Relaxed crystal structures

Cu2ZnSiS4 (I-4), relaxed in HSE06:
{"group": "I-4", "cell": {"a": 5.316, "c": 10.38}, "sites": [["Cu", "2a", 0, 0, 0], ["Cu", "2c", 0, 0.5, 0.25], ["Zn", "2d", 0, 0.5, 0.75], ["Si", "2b", 0, 0, 0.5], ["S", "8g", 0.2313, 0.2357, 0.3816]]}

Cu2BeSiS4 (I-4), relaxed in HSE06:
{"group": "I-4", "cell": {"a": 5.212, "c": 9.885}, "sites": [["Cu", "2a", 0, 0, 0], ["Cu", "2c", 0, 0.5, 0.25], ["Be", "2d", 0, 0.5, 0.75], ["Si", "2b", 0, 0, 0.5], ["S", "8g", 0.2515, 0.2187, 0.3732]]}

Li2BeSiS4 (I-4), relaxed in HSE06:
{"group": "I-4", "cell": {"a": 5.481, "c": 9.455}, "sites": [["Li", "2a", 0, 0, 0], ["Li", "2c", 0, 0.5, 0.25], ["Be", "2d", 0, 0.5, 0.75], ["Si", "2b", 0, 0, 0.5], ["S", "8g", 0.2487, 0.2027, 0.3725]]}

LiCuBeSiS4 (I-4), relaxed in HSE06:
{"group": "I-4", "cell": {"a": 5.331, "c": 9.682}, "sites": [["Li", "2a", 0, 0, 0], ["Cu", "2c", 0, 0.5, 0.25], ["Be", "2d", 0, 0.5, 0.75], ["Si", "2b", 0, 0, 0.5], ["S", "8g", 0.2465, 0.2121, 0.3715]]}

Li2Be2SiS5 (P1), relaxed in HSE06:
{"group": "P1", "cell": {"a": 6.182, "b": 6.37, "c": 5.185, "alpha": 66.23, "beta": 64.9, "gamma": 78.64}, "sites": [["Si", "1a", 0, 0, 0], ["Be", "1a", 0.5928, 0.1978, 0.6342], ["Be", "1a", 0.2018, 0.3911, 0.1855], ["Li", "1a", 0.3929, 0.787, 0.424], ["Li", "1a", 0.7993, 0.5888, 0.8034], ["S", "1a", 0.4833, 0.4641, 0.7815], ["S", "1a", 0.102, 0.6949, 0.2997], ["S", "1a", 0.8976, 0.2681, 0.1931], ["S", "1a", 0.7125, 0.9187, 0.941], ["S", "1a", 0.295, 0.122, 0.566]]}

Li2BeSiS4 (I-42m), relaxed in HSE06:
{"group": "I-42m", "cell": {"a": 4.965, "c": 11.371}, "sites": [["Be", "2a", 0, 0, 0], ["Si", "2b", 0, 0, 0.5], ["Li", "4d", 0, 0.5, 0.25], ["S", "8i", 0.2506, 0.2506, 0.1086]]}

Li2BeSiS4 (P-42c), relaxed in r2SCAN:
{"group": "P-42c", "cell": {"a": 5.422, "c": 9.582}, "sites": [["Be", "2e", 0, 0, 0], ["Li", "2f", 0.5, 0.5, 0], ["Si", "2b", 0.5, 0, 0.25], ["Li", "2d", 0, 0.5, 0.25], ["S", "8n", 0.2594, 0.2135, 0.1208]]}

Li2BeSiS4 (P-42c), relaxed in HSE06:
{"group": "P-42c", "cell": {"a": 5.364, "c": 9.721}, "sites": [["Si", "2e", 0, 0, 0], ["Li", "2f", 0.5, 0.5, 0], ["Be", "2b", 0.5, 0, 0.25], ["Li", "2d", 0, 0.5, 0.25], ["S", "8n", 0.2558, 0.2127, 0.1229]]}
